Relaxed surfaces of CsSn2P2Rb (Pmc21)

Miller indices refer to the conventional cell with roughly a = 4.0 Å, b = 12.7 Å, c = 8.2 Å. A slab's termination, or an adsorbate's site, needn't be the most stable one. Unless it was free, the lattice is the bulk crystal's, which may come from another functional.

A (011) slab (4 Cs, 8 P, 4 Rb and 8 Sn atoms), relaxed in r2SCAN with the first 10 atoms held:
24
Lattice="3.9886 0 0 0 15.1739 0 0 0 27.6975" pbc="T T F"
Sn 0 3.965 11.335
Sn 0 10.583 11.947
P 1.994 2.367 11.989
Cs 0 14.54 12.253
Rb 1.994 7.21 12.658
Cs 0 2.539 15.039
Rb 1.994 10.382 15.445
P 0 7.508 15.619
Sn 1.994 14.221 15.839
Sn 1.994 5.914 16.293
Cs 0 13.248 8.295
P 0 3.227 8.785
Rb 1.994 5.957 8.778
Sn 1.994 9.928 8.952
Sn 1.994 1.638 9.392
P 0 8.621 10.103
P 1.994 11.887 10.809
P 0 12.85 16.874
P 1.994 0.943 17.749
Sn 0 8.241 18.23
P 1.994 6.667 18.845
Sn 0 14.754 18.827
Cs 0 3.793 19.046
Rb 1.994 11.538 19.247

A (010) slab (2 Cs, 4 P, 2 Rb and 4 Sn atoms), relaxed in r2SCAN with the first 4 atoms held:
12
Lattice="3.9886 0 0 0 8.0999 0 0 0 28.016" pbc="T T F"
P 0 2.903 12.083
Rb 1.994 0.239 13.411
Rb 1.994 4.289 14.605
P 0 6.953 15.933
Cs 0 7.856 8.585
P 1.994 5.22 9.718
Sn 1.994 2.673 10.353
Sn 0 5.487 11.436
Sn 0 1.437 16.58
Sn 1.994 6.723 17.663
P 1.994 1.17 18.298
Cs 0 3.806 19.431

A (011) slab (8 Cs, 16 P, 8 Rb and 16 Sn atoms), relaxed in r2SCAN with the first 16 atoms held:
48
Lattice="7.9771 0 0 0 15.1739 0 0 0 30.0787" pbc="T T F"
P 0 8.602 12.52
P 3.989 8.602 12.52
P 1.994 11.86 13.167
P 5.983 11.86 13.167
Sn 0 3.965 13.717
Sn 3.989 3.965 13.717
Sn 0 10.583 14.328
Sn 3.989 10.583 14.328
P 1.994 2.367 14.37
P 5.983 2.367 14.37
Cs 0 14.54 14.634
Cs 3.989 14.54 14.634
Rb 1.994 7.21 15.039
Rb 5.983 7.21 15.039
Cs 0 2.539 17.42
Cs 3.989 2.539 17.42
Rb 5.983 2.548 8.48
Cs 0.006 13.163 10.665
Cs 3.983 13.163 10.665
P 4.011 3.209 11.111
P 7.955 3.209 11.111
Rb 1.994 5.969 11.221
Sn 1.994 9.881 11.346
Sn 5.983 9.885 11.343
Rb 5.983 6.039 11.36
Sn 1.994 1.625 11.741
Sn 5.983 1.587 11.839
Rb 1.994 10.286 17.769
P 0 7.417 17.909
P 3.988 7.417 17.909
Sn 1.994 14.396 18.088
Sn 5.983 14.352 18.118
Rb 5.983 10.297 18.21
Sn 1.994 5.845 18.611
Sn 5.983 5.863 18.634
P 0.03 12.954 19.019
P 3.958 12.954 19.019
P 1.994 1.05 20.036
P 5.983 1.005 20.067
Sn 0.043 8.149 20.544
Sn 3.946 8.149 20.544
Sn 0.01 14.757 21.039
Sn 3.978 14.757 21.039
P 1.994 6.531 21.171
P 5.983 6.629 21.167
Cs 4.006 3.732 21.495
Cs 7.96 3.732 21.495
Rb 1.994 11.547 21.553

A (012) slab (6 Cs, 12 P, 6 Rb and 12 Sn atoms), relaxed in r2SCAN with the first 15 atoms held:
36
Lattice="3.9886 0 0 0 26.9103 0 0 0 29.0601" pbc="T T F"
P 1.994 11.813 12.348
Sn 1.994 16.897 12.298
Rb 1.994 21.434 12.615
Rb 1.994 6.84 12.975
Sn 0 10.283 13.146
Sn 1.994 25.046 13.973
Cs 0 1.717 14.089
Cs 0 14.032 14.448
Sn 0 18.713 14.732
P 0 23.502 14.755
P 1.994 17.001 14.957
P 0 6.375 15.914
Sn 1.994 4.661 16.16
P 1.994 26.488 16.21
Rb 1.994 9.198 16.478
P 0 4.137 8.336
Sn 1.994 2.444 8.399
Rb 1.994 6.739 8.852
Sn 1.994 10.394 10.068
Cs 0 13.739 10.271
Cs 0 26.695 10.285
P 0 8.852 10.866
Sn 0 4.074 10.983
P 1.994 2.359 11.158
P 0 18.623 12.099
Rb 1.994 21.677 16.668
Sn 0 24.956 17.042
Sn 1.994 12.889 17.742
Cs 0 16.211 18.043
Cs 0 2.007 18.311
P 0 11.291 18.34
Sn 0 6.459 18.624
P 1.994 4.778 18.822
P 1.994 14.218 20.048
Rb 1.994 9.52 20.405
Sn 0 12.671 20.752

A (001) slab (4 Cs, 8 P, 4 Rb and 8 Sn atoms), relaxed in r2SCAN with the first 10 atoms held:
24
Lattice="3.9886 0 0 0 12.8312 0 0 0 31.3973" pbc="T T F"
P 0 4.49 12.521
Cs 0 12.234 13.428
Rb 1.994 7.013 13.908
P 1.994 2.081 14.807
Sn 0 3.781 15.107
Sn 1.994 10.049 16.29
P 0 8.341 16.571
Cs 0 0.598 17.478
Rb 1.994 5.819 17.958
P 1.994 10.75 18.857
Sn 1.994 9.864 8.22
P 0 8.225 8.67
Cs 0 0.177 9.237
Rb 1.994 5.966 10.019
P 1.994 10.763 10.824
Sn 0 9.084 11.176
Sn 1.994 2.778 12.223
Sn 0 9.058 19.166
Sn 1.994 2.643 20.276
P 0 4.35 20.359
Cs 0 12.377 21.581
Rb 1.994 6.584 21.816
P 1.994 2.069 22.876
Sn 0 3.748 23.084
